Relaxed structures from a DFT study of La on Hf's site in a stack of monoclinic HfO2(001) between Ti3AlC(001) electrodes

They can include metastable forms and reference structures, such as a clean host or a free molecule. Learned potentials proposed many of the starting structures, and made any amorphous part.

A periodic cell (Al24C16Hf59LaO120Ti56, net moment 0.1 μB), relaxed in r2SCAN:
276
Lattice="11.465 0 0 0.1213 11.555 0 -0.1703 -0.0264 27.0617" pbc="T T T"
Ti 2.63 6.095 0.029
Al 8.396 8.858 0.017
Al 11.027 0.059 0.051
Al 8.308 3.117 0.209
Al 5.468 5.817 0.209
Al 2.57 8.834 0.16
Ti 1.098 1.611 1.808
Ti 3.932 1.607 1.831
Ti 6.898 10.249 1.816
C 2.486 0.148 1.916
Ti 1.138 4.456 1.86
Ti 9.749 7.344 1.922
C 8.232 0.136 2.004
Ti 6.776 1.552 1.995
Ti 9.692 1.574 2.044
C 11.133 3.027 2.022
Ti 3.952 4.436 2.017
Ti 1.099 7.306 2.029
Ti 6.931 7.395 1.976
C 5.458 8.793 1.978
C 11.196 8.8 2.003
Ti 9.743 10.222 1.97
Ti 4.068 10.27 1.986
C 5.401 3.027 2.073
Ti 9.763 4.516 2.115
C 2.566 5.91 2.093
C 8.306 5.916 2.065
Ti 4.033 7.333 2.115
Ti 1.16 10.257 2.058
Ti 6.855 4.482 2.218
Ti 2.57 0.252 4.014
Al 5.366 0.135 4.085
Ti 8.142 0.056 4.076
Al 11.107 0.16 4.056
Al 2.54 3.028 4.097
Al 8.275 3.015 4.133
Ti 11.26 3.089 4.109
Ti 11.118 8.716 4.101
Al 2.61 8.789 4.081
Al 8.324 8.799 4.101
Ti 5.559 8.881 4.086
Ti 5.31 2.94 4.156
Ti 2.488 5.807 4.163
Al 5.434 5.926 4.165
Al 11.174 5.918 4.155
Ti 8.369 6.015 4.198
Ti 1.193 10.237 5.99
C 2.512 0.144 6.075
C 8.242 0.137 6.148
Ti 9.691 1.582 6.078
Ti 9.738 10.204 6.126
Ti 1.142 1.638 6.21
C 11.136 3.037 6.19
Ti 6.878 4.459 6.171
Ti 9.771 4.529 6.235
Ti 4.011 7.378 6.152
C 5.472 8.805 6.169
C 11.195 8.81 6.212
Ti 4.109 10.305 6.182
Ti 6.76 1.506 6.255
Ti 3.961 1.58 6.341
C 5.425 3.022 6.256
Ti 3.954 4.443 6.268
C 2.571 5.924 6.259
Ti 1.102 7.325 6.281
Ti 6.932 7.401 6.295
Ti 6.925 10.237 6.341
Ti 1.133 4.468 6.449
C 8.298 5.928 6.367
Ti 9.736 7.384 6.407
Al 11.1 0.076 7.925
Al 8.285 2.95 8.031
Al 2.587 8.919 8.048
Al 5.442 5.895 8.112
Ti 2.402 0.056 8.155
Ti 8.386 0.218 8.234
Al 11.13 5.922 8.249
Al 5.378 0.097 8.339
Ti 11.084 2.768 8.288
Al 2.61 3.061 8.282
Ti 5.354 3.222 8.338
Ti 5.413 8.653 8.256
Ti 2.683 6.186 8.391
Al 8.432 8.993 8.393
Ti 11.323 9.012 8.351
Ti 8.306 5.52 8.535
O 2.684 0.771 9.86
O 3.578 3.232 9.917
O 10.366 5.898 9.962
O 8.06 1.123 10.07
O 5.755 8.295 10.131
O 0.127 2.544 10.151
O 11.309 8.682 10.307
O 2.57 6.641 10.43
O 5.38 11.48 10.355
O 7.615 4.881 10.568
Hf 6.39 6.45 10.903
Hf 1.825 8.425 10.918
La 0.736 0.403 11.03
Hf 10.877 4.171 10.975
Hf 4.058 1.54 11.055
Hf 7.736 2.911 11.146
Hf 8.588 11.069 11.089
Hf 3.184 4.887 11.252
Hf 10.124 7.411 11.361
Hf 5.394 9.749 11.421
O 5.793 2.579 11.488
O 8.101 7.306 11.618
O 1.186 4.656 11.714
O 3.46 9.384 11.668
O 10.266 11.465 11.88
O 5.068 5.362 12.101
O 9.598 3.092 12.18
O 7.319 10.021 12.298
O 0.549 7.525 12.382
O 2.818 0.713 12.464
O 7.958 0.978 12.646
O 3.491 3.157 12.565
O 10.344 5.589 12.6
O 5.81 7.823 12.647
O 1.257 10.002 12.597
O 9.707 8.615 13.037
O 0.398 1.608 13.134
O 7.351 3.838 13.103
O 2.839 6.023 13.143
O 5.085 10.741 13.239
Hf 9.909 1.179 13.549
Hf 5.373 3.526 13.472
Hf 7.694 8.167 13.526
Hf 0.829 5.794 13.567
Hf 3.048 10.43 13.579
Hf 9.062 4.527 13.922
Hf 4.508 6.822 13.936
Hf 2.156 2.162 13.96
Hf 11.448 9.13 13.963
Hf 6.852 11.484 13.982
O 5.734 1.696 14.251
O 1.253 3.97 14.338
O 8.171 6.356 14.29
O 3.543 8.581 14.309
O 10.561 10.966 14.406
O 5.43 5.133 14.85
O 9.954 2.846 14.883
O 7.77 9.773 14.914
O 3.058 0.481 15.005
O 0.882 7.428 14.96
O 8.435 0.77 15.201
O 3.862 3.095 15.183
O 10.782 5.392 15.194
O 6.228 7.72 15.214
O 1.642 9.997 15.237
O 1.137 1.887 15.82
O 8.045 4.246 15.752
O 3.546 6.543 15.83
O 10.351 8.803 15.766
O 5.885 11.205 15.848
Hf 0.209 3.702 16.149
Hf 7.114 6.039 16.148
Hf 4.735 1.411 16.151
Hf 2.559 8.312 16.183
Hf 9.459 10.636 16.162
Hf 8.508 2.421 16.544
Hf 1.611 0.075 16.621
Hf 3.945 4.696 16.562
Hf 10.859 7.014 16.584
Hf 6.293 9.345 16.583
O 6.489 2.164 16.889
O 1.937 4.459 16.919
O 4.284 9.092 16.924
O 8.845 6.697 16.98
O 11.192 11.299 16.992
O 10.392 2.681 17.498
O 5.845 5.009 17.523
O 3.516 0.373 17.581
O 1.29 7.296 17.561
O 8.191 9.616 17.555
O 8.79 0.539 17.79
O 4.22 2.832 17.787
O 11.145 5.154 17.82
O 6.583 7.47 17.821
O 2.034 9.758 17.869
O 1.241 1.08 18.449
O 8.137 3.467 18.371
O 10.491 8.073 18.404
O 5.926 10.31 18.45
O 3.595 5.663 18.462
Hf 6.131 3.138 18.738
Hf 10.687 0.813 18.765
Hf 1.583 5.429 18.783
Hf 8.478 7.765 18.798
Hf 3.926 10.057 18.81
Hf 2.986 1.795 19.207
Hf 9.858 4.159 19.174
Hf 5.325 6.448 19.203
Hf 0.75 8.735 19.224
Hf 7.666 11.063 19.192
O 6.602 1.32 19.529
O 1.978 3.56 19.518
O 4.324 8.211 19.554
O 11.337 10.569 19.638
O 9.031 6.009 19.687
O 10.747 2.485 20.061
O 3.88 0.117 20.174
O 6.259 4.758 20.175
O 1.653 7.062 20.156
O 8.564 9.389 20.178
O 9.234 0.391 20.38
O 4.67 2.726 20.356
O 7.001 7.337 20.427
O 0.119 5.012 20.461
O 2.447 9.628 20.56
O 8.774 3.837 20.967
O 11.133 8.403 21.037
O 6.632 10.793 21.026
O 1.959 1.474 21.108
O 4.353 6.163 21.076
Hf 5.518 0.998 21.344
Hf 0.987 3.293 21.356
Hf 7.908 5.643 21.449
Hf 3.389 7.931 21.45
Hf 10.282 10.276 21.419
Hf 9.232 2.033 21.73
Hf 4.841 4.313 21.803
Hf 0.222 6.625 21.832
Hf 7.09 8.982 21.838
Hf 2.458 11.21 21.94
O 2.787 3.951 22.12
O 7.269 1.63 22.224
O 5.078 8.727 22.217
O 0.502 10.89 22.402
O 11.127 2.257 22.519
O 9.718 5.954 22.517
O 2.091 6.85 22.683
O 4.23 0.027 22.796
O 6.672 4.621 22.846
O 9.051 9.214 22.775
O 5.019 2.447 22.892
O 9.549 0.219 22.95
O 7.414 7.186 22.981
O 0.519 4.721 23.143
O 2.833 9.334 23.3
O 8.852 3.132 23.579
O 11.313 7.754 23.618
O 4.425 5.304 23.677
O 6.767 10.071 23.68
O 1.932 0.696 23.907
Hf 2.467 4.884 23.927
Hf -0.075 0.847 23.989
Hf 6.964 2.543 24.075
Hf 9.306 7.385 24.055
Hf 4.789 9.781 24.119
Hf 3.766 1.589 24.326
Hf 10.275 4.316 24.295
Hf 6.131 6.163 24.434
Hf 8.626 10.67 24.374
Hf 1.601 8.149 24.505
O 5.34 7.973 24.872
O 7.602 0.816 24.956
O 11.125 2.616 25.047
O 2.644 3.21 25.016
O 8.193 5.941 24.998
O 2.256 6.408 25.176
O 5.345 2.393 25.301
O 10.531 11.258 25.331
O 9.044 8.865 25.416
O 4.313 11.463 25.413
Ti 10.888 3.043 26.947
Al 2.424 3.057 26.933
Al 10.913 5.844 26.941
Ti 5.194 8.506 26.897
Ti 2.545 11.45 26.892
Ti 7.942 0.395 26.971
Ti 5.472 3.125 27.046
Ti 8.015 5.704 26.971
Ti 11.048 8.754 26.964
Al 5.125 0.033 27.057

A periodic cell (Al24C16Hf59LaO120Ti56, net moment 0.2 μB), relaxed in r2SCAN:
276
Lattice="11.465 0 0 0.1213 11.555 0 -0.1703 -0.0264 27.0617" pbc="T T T"
Ti 2.63 6.098 0.03
Al 8.396 8.86 0.017
Al 11.027 0.062 0.053
Al 8.309 3.12 0.211
Al 5.469 5.82 0.21
Al 2.57 8.837 0.161
Ti 1.099 1.615 1.809
Ti 3.933 1.609 1.832
Ti 6.898 10.253 1.817
C 2.487 0.151 1.917
Ti 1.138 4.459 1.861
Ti 9.751 7.346 1.923
C 8.232 0.139 2.005
Ti 6.777 1.555 1.997
Ti 9.693 1.577 2.045
C 11.134 3.031 2.023
Ti 3.952 4.439 2.018
Ti 1.1 7.31 2.032
Ti 6.932 7.399 1.977
C 5.458 8.796 1.979
C 11.197 8.803 2.004
Ti 9.743 10.225 1.97
Ti 4.069 10.272 1.987
C 5.402 3.03 2.075
Ti 9.763 4.519 2.117
C 2.566 5.913 2.094
C 8.307 5.919 2.067
Ti 4.034 7.336 2.116
Ti 1.161 10.261 2.059
Ti 6.855 4.486 2.219
Ti 2.571 0.255 4.015
Al 5.367 0.139 4.086
Ti 8.143 0.059 4.077
Al 11.107 0.163 4.057
Al 2.541 3.031 4.098
Al 8.276 3.018 4.135
Ti 11.261 3.092 4.11
Ti 11.118 8.72 4.102
Al 2.61 8.792 4.082
Al 8.324 8.802 4.103
Ti 5.56 8.885 4.088
Ti 5.31 2.944 4.158
Ti 2.49 5.81 4.164
Al 5.435 5.929 4.167
Al 11.175 5.922 4.156
Ti 8.37 6.019 4.2
Ti 1.193 10.241 5.991
C 2.513 0.147 6.076
C 8.242 0.14 6.15
Ti 9.692 1.585 6.079
Ti 9.738 10.207 6.129
Ti 1.142 1.641 6.21
C 11.137 3.04 6.191
Ti 6.879 4.463 6.174
Ti 9.772 4.532 6.236
Ti 4.012 7.382 6.152
C 5.473 8.809 6.17
C 11.196 8.813 6.213
Ti 4.109 10.309 6.183
Ti 6.761 1.51 6.256
Ti 3.962 1.584 6.343
C 5.426 3.026 6.258
Ti 3.955 4.447 6.271
C 2.571 5.927 6.257
Ti 1.103 7.329 6.281
Ti 6.934 7.406 6.298
Ti 6.926 10.242 6.345
Ti 1.134 4.472 6.449
C 8.299 5.932 6.369
Ti 9.738 7.387 6.41
Al 11.1 0.08 7.926
Al 8.287 2.954 8.033
Al 2.588 8.922 8.049
Al 5.444 5.9 8.112
Ti 2.403 0.059 8.155
Ti 8.386 0.222 8.236
Al 5.379 0.102 8.343
Ti 11.086 2.772 8.289
Al 2.608 3.059 8.282
Ti 5.355 3.229 8.338
Al 11.132 5.924 8.251
Ti 5.414 8.658 8.258
Ti 2.685 6.196 8.381
Al 8.433 8.996 8.396
Ti 11.325 9.015 8.352
Ti 8.31 5.525 8.537
O 2.68 0.779 9.859
O 3.565 3.244 9.923
O 10.364 5.898 9.963
O 8.058 1.121 10.073
O 5.755 8.294 10.133
O 0.128 2.545 10.154
O 11.313 8.683 10.309
O 2.57 6.632 10.424
O 5.375 11.481 10.358
O 7.613 4.878 10.57
Hf 6.391 6.449 10.905
Hf 1.827 8.419 10.918
La 0.736 0.402 11.032
Hf 10.874 4.171 10.976
Hf 4.055 1.545 11.054
Hf 7.735 2.909 11.148
Hf 8.588 11.067 11.09
Hf 3.184 4.887 11.265
Hf 10.124 7.413 11.361
Hf 5.393 9.749 11.423
O 5.791 2.581 11.489
O 8.102 7.304 11.621
O 1.184 4.657 11.718
O 3.46 9.378 11.67
O 10.265 11.465 11.882
O 5.068 5.363 12.108
O 9.597 3.091 12.181
O 7.318 10.02 12.299
O 0.549 7.522 12.383
O 2.821 0.713 12.464
O 7.958 0.977 12.649
O 3.491 3.158 12.57
O 10.342 5.589 12.602
O 5.81 7.822 12.649
O 1.258 10 12.598
O 9.707 8.615 13.037
O 0.399 1.606 13.137
O 7.35 3.836 13.106
O 2.839 6.023 13.146
O 5.085 10.737 13.243
Hf 5.374 3.525 13.476
Hf 7.694 8.166 13.528
Hf 9.908 1.178 13.551
Hf 0.826 5.793 13.57
Hf 3.048 10.428 13.581
Hf 9.062 4.526 13.924
Hf 4.51 6.822 13.94
Hf 2.155 2.161 13.963
Hf 11.449 9.13 13.964
Hf 6.852 11.482 13.984
O 5.734 1.694 14.253
O 1.253 3.969 14.34
O 8.171 6.355 14.292
O 3.543 8.58 14.312
O 10.561 10.965 14.408
O 9.954 2.845 14.885
O 5.43 5.131 14.854
O 7.77 9.772 14.915
O 3.057 0.479 15.006
O 0.881 7.428 14.961
O 8.435 0.769 15.203
O 3.862 3.094 15.187
O 10.782 5.391 15.196
O 6.227 7.719 15.216
O 1.642 9.996 15.239
O 1.136 1.886 15.822
O 8.045 4.246 15.754
O 3.546 6.542 15.833
O 10.35 8.802 15.767
O 5.886 11.204 15.85
Hf 4.735 1.409 16.154
Hf 0.208 3.701 16.151
Hf 7.114 6.038 16.151
Hf 2.559 8.311 16.185
Hf 9.459 10.636 16.164
Hf 8.508 2.42 16.546
Hf 1.611 0.074 16.623
Hf 3.944 4.694 16.565
Hf 10.859 7.014 16.586
Hf 6.292 9.344 16.585
O 6.489 2.164 16.891
O 1.937 4.458 16.921
O 4.284 9.092 16.926
O 8.845 6.696 16.982
O 11.192 11.298 16.994
O 10.392 2.68 17.5
O 5.845 5.008 17.526
O 3.516 0.372 17.583
O 1.29 7.296 17.563
O 8.191 9.615 17.556
O 8.79 0.538 17.792
O 4.22 2.831 17.79
O 11.144 5.154 17.822
O 6.583 7.469 17.823
O 2.033 9.757 17.87
O 8.137 3.466 18.373
O 10.491 8.073 18.405
O 1.241 1.079 18.451
O 3.595 5.662 18.465
O 5.926 10.308 18.453
Hf 6.131 3.138 18.74
Hf 10.687 0.813 18.767
Hf 1.583 5.428 18.785
Hf 8.478 7.764 18.8
Hf 3.926 10.057 18.813
Hf 2.986 1.795 19.209
Hf 9.858 4.159 19.176
Hf 5.325 6.447 19.206
Hf 0.75 8.735 19.226
Hf 7.666 11.063 19.194
O 6.601 1.319 19.531
O 1.977 3.559 19.52
O 4.323 8.21 19.555
O 11.338 10.569 19.64
O 9.031 6.008 19.689
O 10.747 2.485 20.063
O 3.881 0.117 20.176
O 6.259 4.758 20.177
O 1.653 7.062 20.157
O 8.564 9.388 20.18
O 9.234 0.391 20.381
O 4.67 2.726 20.358
O 7.001 7.337 20.43
O 0.119 5.012 20.462
O 2.447 9.628 20.562
O 8.774 3.837 20.969
O 11.133 8.403 21.038
O 6.632 10.794 21.028
O 1.96 1.474 21.11
O 4.353 6.164 21.079
Hf 5.518 0.997 21.345
Hf 0.988 3.294 21.358
Hf 10.282 10.277 21.421
Hf 7.908 5.644 21.452
Hf 3.389 7.931 21.452
Hf 9.232 2.033 21.731
Hf 4.841 4.314 21.805
Hf 0.222 6.625 21.834
Hf 7.09 8.982 21.84
Hf 2.458 11.21 21.943
O 2.787 3.952 22.122
O 7.269 1.63 22.226
O 5.078 8.729 22.218
O 0.502 10.889 22.405
O 11.127 2.258 22.52
O 9.718 5.955 22.518
O 2.091 6.85 22.685
O 4.229 0.028 22.798
O 6.672 4.621 22.848
O 9.051 9.215 22.777
O 5.019 2.447 22.893
O 9.549 0.22 22.952
O 7.415 7.187 22.984
O 0.519 4.721 23.145
O 2.834 9.335 23.301
O 8.852 3.132 23.58
O 11.313 7.755 23.62
O 4.425 5.304 23.68
O 6.767 10.071 23.682
O 1.931 0.696 23.91
Hf 2.467 4.885 23.929
Hf -0.075 0.848 23.992
Hf 6.963 2.543 24.076
Hf 9.307 7.386 24.058
Hf 4.789 9.782 24.121
Hf 3.765 1.591 24.326
Hf 10.273 4.318 24.296
Hf 6.132 6.163 24.436
Hf 8.626 10.671 24.376
Hf 1.601 8.151 24.506
O 5.333 7.972 24.872
O 7.601 0.817 24.958
O 11.124 2.619 25.048
O 2.643 3.211 25.017
O 8.196 5.937 24.998
O 2.257 6.41 25.177
O 5.344 2.397 25.303
O 10.529 11.261 25.334
O 9.046 8.867 25.418
O 4.313 11.465 25.415
Ti 10.888 3.047 26.949
Al 2.425 3.06 26.935
Al 10.914 5.848 26.943
Ti 5.194 8.51 26.897
Ti 2.546 11.453 26.893
Ti 7.943 0.398 26.972
Ti 5.473 3.128 27.048
Ti 8.017 5.706 26.973
Ti 11.048 8.756 26.965
Al 5.126 0.036 27.058
